Relaxed structures from a DFT study of the aqueous equilibrium [Ru(NH3)2(H2O)4]³⁺ ⇌ [Ru(NH3)2(OH)(H2O)3]²⁺ + H⁺

They can include metastable forms and fragments. Learned potentials proposed many of the starting structures.

A dissolved species (14 H, 2 N, 4 O and 1 Ru atoms, charge +3, doublet), relaxed in B3LYP-D4 in a continuum of water:
21
pbc="F F F"
Ru -0.005 0.086 0.006
N -0.106 -1.103 1.696
H 0.131 -2.081 1.493
H 0.534 -0.785 2.433
H -1.048 -1.108 2.104
N -1.509 -0.978 -0.936
H -1.253 -1.961 -1.08
H -1.744 -0.59 -1.857
H -2.376 -0.978 -0.385
O -1.391 1.334 0.807
O 1.367 -1.186 -0.784
O 1.506 1.208 0.975
O 0.097 1.342 -1.693
H -1.883 1.922 0.205
H -1.142 1.85 1.596
H 1.493 -1.191 -1.75
H 2.245 -1.239 -0.365
H 2.23 0.706 1.389
H 1.93 1.893 0.431
H 0.064 0.914 -2.567
H 0.859 1.946 -1.718

A dissolved species (14 H, 2 N, 4 O and 1 Ru atoms, charge +3, doublet), relaxed in B3LYP-D4 in a continuum of water:
21
pbc="F F F"
Ru -0.013 0.085 0.028
N 1.397 -0.314 -1.433
H 1.32 0.32 -2.236
H 2.354 -0.219 -1.071
H 1.314 -1.27 -1.797
N 0.746 -1.386 1.272
H 0.67 -2.32 0.854
H 1.742 -1.237 1.477
H 0.261 -1.421 2.175
O -0.788 1.617 -1.21
O 1.246 1.439 0.862
O -1.249 -1.29 -0.813
O -1.436 0.536 1.523
H -1.652 1.972 -0.938
H -0.866 1.423 -2.161
H 1.138 1.652 1.806
H 1.413 2.271 0.381
H -1.934 -1.705 -0.259
H -1.642 -1.088 -1.681
H -2.146 1.145 1.253
H -1.876 -0.21 1.968

A dissolved species (14 H, 2 N, 4 O and 1 Ru atoms, charge +3, doublet), relaxed in B3LYP-D4 in a continuum of water:
21
pbc="F F F"
Ru 0.012 0.117 -0.003
N -0.757 -1.181 1.414
H -1.496 -1.773 1.017
H -1.17 -0.685 2.212
H -0.043 -1.815 1.789
N 0.524 -1.457 -1.251
H 1.278 -2.031 -0.857
H 0.841 -1.143 -2.175
H -0.27 -2.088 -1.412
O 0.788 1.501 -1.392
O -1.815 0.196 -0.882
O -0.566 1.74 1.235
O 1.836 0.069 0.881
H 0.973 1.219 -2.305
H 1.934 -0.026 1.845
H -0.384 1.657 2.187
H -1.865 0.403 -1.833
H -0.201 2.602 0.969
H -2.52 0.692 -0.427
H 0.294 2.337 -1.46
H 2.611 -0.334 0.45

A dissolved species (14 H, 2 N, 4 O and 1 Ru atoms, charge +3, doublet), relaxed in B3LYP-D4 in a continuum of water:
21
pbc="F F F"
Ru 0.086 -0.013 -0.022
N -1.043 1.457 -0.942
H -2.037 1.384 -0.699
H -0.74 2.398 -0.664
H -0.979 1.415 -1.965
N -0.406 0.683 1.864
H -0.144 1.668 1.987
H -1.414 0.622 2.045
H 0.064 0.157 2.609
O -1.548 -1.219 0.01
O 0.633 -0.717 -1.944
O 1.701 1.214 -0.052
O 1.277 -1.507 0.884
H -1.888 -1.561 -0.837
H -1.58 -1.943 0.662
H -0.071 -0.761 -2.614
H 1.07 -1.586 -1.958
H 2.097 1.431 -0.915
H 2.425 1.041 0.577
H 0.927 -1.943 1.681
H 1.57 -2.222 0.292

A dissolved species (14 H, 2 N, 4 O and 1 Ru atoms, charge +3, doublet), relaxed in B3LYP-D4 in a continuum of water:
21
pbc="F F F"
Ru -0.066 0.021 0.027
N 1.327 -1.476 0.364
H 1.048 -2.117 1.115
H 1.48 -2.05 -0.473
H 2.241 -1.089 0.627
N 1.016 0.749 -1.579
H 0.553 1.543 -2.035
H 1.951 1.068 -1.299
H 1.155 0.031 -2.3
O 0.986 1.245 1.264
O -1.522 1.519 -0.325
O -1.196 -0.637 1.685
O -1.083 -1.207 -1.229
H -2.161 -0.551 1.591
H -1.504 -2.004 -0.859
H 0.85 2.207 1.19
H -1.2 2.407 -0.559
H 1.028 1.018 2.21
H -2.163 1.649 0.397
H -1.702 -0.801 -1.862
H -1.039 -1.526 2.05

A dissolved species (14 H, 2 N, 4 O and 1 Ru atoms, charge +3, doublet), relaxed in B3LYP-D4 in a continuum of water:
21
pbc="F F F"
Ru 0.061 -0.059 0.082
N -1.741 -0.383 -0.88
H -2.364 0.428 -0.792
H -1.621 -0.551 -1.886
H -2.247 -1.19 -0.498
N 0.405 1.657 -1.029
H -0.376 2.318 -0.955
H 0.519 1.448 -2.028
H 1.248 2.162 -0.734
O -0.919 1.045 1.474
O 1.89 0.208 1.1
O 1.052 -1.187 -1.281
O -0.317 -1.781 1.265
H -0.431 1.743 1.947
H -1.476 0.573 2.12
H 1.893 -0.091 2.027
H 2.316 1.083 1.096
H 1.695 -0.802 -1.903
H 0.636 -1.96 -1.701
H -0.673 -2.562 0.805
H 0.45 -2.101 1.772

A dissolved species with 12 outer waters (38 H, 2 N, 16 O and 1 Ru atoms, charge +3, doublet), relaxed in B3LYP-D4 in a continuum of water:
57
pbc="F F F"
Ru -0.969 0.027 -0.149
N -0.831 1.051 -1.96
H -0.605 2.041 -1.82
H -0.11 0.678 -2.59
H -1.719 1.002 -2.475
N -3.013 0.38 -0.08
H -3.442 0.305 -1.015
H -3.206 1.324 0.267
H -3.492 -0.272 0.548
O -1.374 -1.687 -1.157
O 1.056 -0.42 -0.128
O -1.134 -1.04 1.727
O -0.666 1.762 0.835
H -1.434 -2.495 -0.583
H 1.422 -0.404 0.785
H -1.298 -2.004 1.547
H -0.487 1.776 1.817
H -0.167 2.501 0.365
H -0.868 -1.897 -2.009
H 1.732 -0.021 -0.75
H -0.266 -0.989 2.188
O 3.491 1.631 2.01
H 2.823 0.93 2.171
H 4.347 1.182 2.074
O 2.903 0.571 -1.742
H 3.728 0.067 -1.673
H 3.095 1.464 -1.352
O 3.174 2.865 -0.373
H 3.882 3.513 -0.506
H 3.329 2.459 0.523
O 1.432 -0.271 2.62
H 0.928 0.437 3.092
H 1.837 -0.828 3.302
O -0.116 -2.195 -3.368
H 0.469 -1.427 -3.596
H 0.478 -2.957 -3.281
O 0.598 -5.177 1.04
H 1.115 -4.992 1.84
H 1.231 -5.079 0.312
O -0.273 1.657 3.458
H -1.154 1.279 3.713
H -0.145 2.465 3.977
O -2.649 0.378 3.593
H -2.885 -0.158 4.366
H -2.266 -0.254 2.946
O -1.516 -3.511 0.78
H -2.323 -4.023 0.945
H -0.753 -4.14 0.883
O 0.56 3.549 -0.592
H 0.413 4.474 -0.344
H 1.537 3.399 -0.52
O -3.574 0.3 -2.983
H -3.571 -0.592 -3.366
H -4.265 0.775 -3.47
O 1.314 0.042 -3.878
H 2.005 0.279 -3.214
H 1.673 0.271 -4.748

A dissolved species (13 H, 2 N, 4 O and 1 Ru atoms, charge +2, doublet), relaxed in B3LYP-D4 in a continuum of water:
20
pbc="F F F"
Ru -0.133 -0.059 0.092
N 0.441 -1.66 -1.106
H -0.234 -1.822 -1.86
H 0.506 -2.539 -0.582
H 1.354 -1.521 -1.551
N -0.006 1.25 -1.512
H 0.963 1.36 -1.832
H -0.351 2.187 -1.281
H -0.548 0.924 -2.319
O -0.131 -1.32 1.809
O 1.912 0.363 0.503
O -1.963 -0.486 -0.316
O -0.709 1.555 1.396
H -0.752 -1.051 2.508
H 2.472 -0.373 0.805
H -2.544 0.284 -0.197
H -0.424 2.446 1.131
H -1.668 1.623 1.543
H 2.094 1.112 1.095
H -0.281 -2.272 1.674

A dissolved species (13 H, 2 N, 4 O and 1 Ru atoms, charge +2, doublet), relaxed in B3LYP-D4 in a continuum of water:
20
pbc="F F F"
Ru 0.001 -0.024 0.163
N -1.006 -1.733 -0.441
H -0.603 -2.575 -0.017
H -0.972 -1.863 -1.457
H -1.997 -1.71 -0.179
N -1.23 1.196 -0.987
H -2.213 1.141 -0.697
H -1.206 0.941 -1.98
H -0.967 2.186 -0.936
O 1.167 1.672 0.701
O -1.129 0.129 1.711
O 1.291 -0.284 -1.506
O 1.264 -1.33 1.327
H 0.724 2.538 0.732
H 1.634 1.584 1.55
H -1.613 0.971 1.737
H 2.03 -0.908 -1.411
H 1.652 0.514 -1.929
H 0.978 -1.386 2.255
H 2.197 -1.058 1.363

A dissolved species (13 H, 2 N, 4 O and 1 Ru atoms, charge +2, doublet), relaxed in B3LYP-D4 in a continuum of water:
20
pbc="F F F"
Ru -0.132 0.064 0.15
N 1.464 1.18 -0.568
H 1.221 2.171 -0.672
H 2.277 1.135 0.053
H 1.777 0.852 -1.488
N 1.087 -1.625 0.208
H 1.526 -1.828 -0.697
H 1.853 -1.537 0.884
H 0.568 -2.47 0.471
O -1.818 -1.086 0.715
O -1.364 1.834 0.085
O -0.688 -0.355 -1.861
O 0.285 0.538 1.964
H -1.062 0.381 -2.375
H -1.669 -1.823 1.332
H 0.97 -0.023 2.365
H -1.389 2.298 0.94
H -0.054 -0.804 -2.446
H -2.294 1.668 -0.143
H -2.558 -0.573 1.083

A dissolved species (13 H, 2 N, 4 O and 1 Ru atoms, charge +2, doublet), relaxed in B3LYP-D4 in a continuum of water:
20
pbc="F F F"
Ru -0.039 0.184 -0.108
N -1.685 -0.844 0.64
H -2.114 -1.461 -0.058
H -1.445 -1.437 1.442
H -2.425 -0.209 0.96
N 0.362 1.059 1.726
H 0.534 0.364 2.46
H -0.413 1.646 2.05
H 1.194 1.657 1.68
O 1.678 1.264 -0.842
O 1.227 -1.424 0.454
O -0.37 -0.75 -1.996
O -1.104 1.701 -0.622
H 1.422 2.05 -1.354
H 1.008 -2.317 0.138
H 0.375 -0.691 -2.619
H -2.012 1.453 -0.864
H 2.184 -1.309 0.33
H -0.633 -1.686 -1.983
H 2.255 0.75 -1.433

A dissolved species (13 H, 2 N, 4 O and 1 Ru atoms, charge +2, doublet), relaxed in B3LYP-D4 in a continuum of water:
20
pbc="F F F"
Ru 0.098 -0.016 0.15
N -0.783 1.852 -0.025
H -1.325 2.111 0.806
H -0.083 2.587 -0.168
H -1.428 1.894 -0.822
N -1.705 -0.909 0.679
H -2.445 -0.757 -0.016
H -1.623 -1.924 0.797
H -2.058 -0.541 1.568
O 1.052 -1.924 0.162
O 0.462 0.251 2.019
O -0.356 -0.346 -1.902
O 1.958 0.938 -0.365
H 0.668 -2.618 0.725
H 1.998 -1.894 0.389
H 1.059 1.006 2.158
H 0.264 0.006 -2.563
H -0.571 -1.253 -2.177
H 2.068 1.101 -1.318
H 2.749 0.438 -0.098

A dissolved species (13 H, 2 N, 4 O and 1 Ru atoms, charge +2, doublet), relaxed in B3LYP-D4 in a continuum of water:
20
pbc="F F F"
Ru -0.04 0.215 -0.004
N -0.302 -0.075 2.03
H -1.251 0.179 2.323
H -0.156 -1.053 2.303
H 0.346 0.488 2.59
N 1.951 -0.382 0.085
H 2.523 0.265 0.639
H 2.388 -0.435 -0.841
H 2.065 -1.307 0.513
O 0.404 2.061 0.298
O -0.638 -1.801 -0.299
O -2.109 0.824 -0.052
O 0.149 0.455 -2.113
H 1.294 2.29 -0.02
H -1.592 -1.984 -0.344
H -0.221 -2.309 -1.015
H -2.61 0.478 -0.81
H -2.205 1.791 -0.101
H 0.699 -0.19 -2.59
H -0.696 0.492 -2.593

A dissolved species (13 H, 2 N, 4 O and 1 Ru atoms, charge +2, doublet), relaxed in B3LYP-D4 in a continuum of water:
20
pbc="F F F"
Ru 0.09 0.132 -0.088
N -0.626 0.253 1.86
H -0.588 -0.634 2.373
H -1.601 0.57 1.888
H -0.08 0.932 2.4
N 1.414 -1.358 0.515
H 1.096 -1.901 1.324
H 2.317 -0.947 0.776
H 1.607 -2.037 -0.228
O 0.677 -0.08 -2.115
O 1.474 1.408 0.302
O -1.461 -1.276 -0.461
O -1.227 1.685 -0.786
H 0.452 0.678 -2.681
H 1.616 -0.273 -2.282
H 1.315 2.248 -0.162
H -1.913 -1.216 -1.32
H -1.305 -2.22 -0.293
H -1.086 2.546 -0.356
H -2.172 1.491 -0.666

A dissolved species (13 H, 2 N, 4 O and 1 Ru atoms, charge +2, doublet), relaxed in B3LYP-D4 in a continuum of water:
20
pbc="F F F"
Ru -0.042 0.19 -0.11
N -1.692 -0.832 0.639
H -2.092 -1.487 -0.042
H -1.466 -1.383 1.474
H -2.451 -0.196 0.91
N 0.36 1.064 1.724
H 0.531 0.368 2.457
H -0.414 1.652 2.05
H 1.192 1.662 1.677
O 1.677 1.265 -0.846
O 1.222 -1.419 0.456
O -0.373 -0.749 -1.994
O -1.101 1.709 -0.63
H 1.436 1.969 -1.473
H 0.989 -2.315 0.161
H 0.366 -0.678 -2.623
H -2.019 1.47 -0.839
H 2.176 -1.313 0.304
H -0.62 -1.69 -1.978
H 2.323 0.712 -1.317

A dissolved species with 12 outer waters (37 H, 2 N, 16 O and 1 Ru atoms, charge +2, doublet), relaxed in B3LYP-D4 in a continuum of water:
56
pbc="F F F"
Ru 0.407 -0.553 0.186
N -1.335 -1.523 0.791
H -1.727 -2.089 0.028
H -1.125 -2.158 1.566
H -2.074 -0.894 1.121
N 0.146 0.956 1.598
H 1.038 1.323 1.94
H -0.393 0.648 2.424
H -0.359 1.75 1.194
O 2.23 0.324 -0.401
O 1.393 -1.701 1.602
O 0.668 -2.079 -1.33
O -0.586 0.54 -1.107
H 2.253 1.331 -0.332
H 1.995 -1.25 2.265
H 1.223 -1.718 -2.061
H -0.736 0.059 -1.937
H 1.827 -2.518 1.24
H -0.218 -2.326 -1.716
H 2.436 0.082 -1.338
O 2.155 -3.851 0.209
H 1.668 -3.395 -0.513
H 3.074 -3.902 -0.097
O -3.69 -0.694 -2.486
H -3.579 0.021 -1.812
H -3.594 -0.25 -3.342
O -1.64 -0.021 3.753
H -2.439 0.134 3.196
H -1.751 0.561 4.519
O 2.97 -0.377 3.245
H 3.387 -0.896 3.949
H 3.689 -0.19 2.59
O -1.845 -2.643 -1.988
H -2.101 -3.432 -2.488
H -2.498 -1.937 -2.232
O -2.871 3.86 -0.899
H -2.936 4.388 -0.088
H -1.904 3.728 -1.044
O -0.229 3.159 -1.39
H -0.356 2.167 -1.342
H -0.069 3.354 -2.326
O -3.139 1.131 -0.486
H -3.195 2.106 -0.618
H -2.177 0.928 -0.63
O 2.179 2.923 -0.118
H 2.881 3.406 -0.578
H 1.34 3.154 -0.59
O 4.606 0.105 1.117
H 3.834 0.084 0.511
H 5.138 -0.669 0.876
O 2.433 -0.699 -2.906
H 3.254 -1.113 -3.216
H 2.12 -0.156 -3.647
O -3.76 0.402 2.047
H -4.442 -0.282 1.973
H -3.575 0.695 1.117
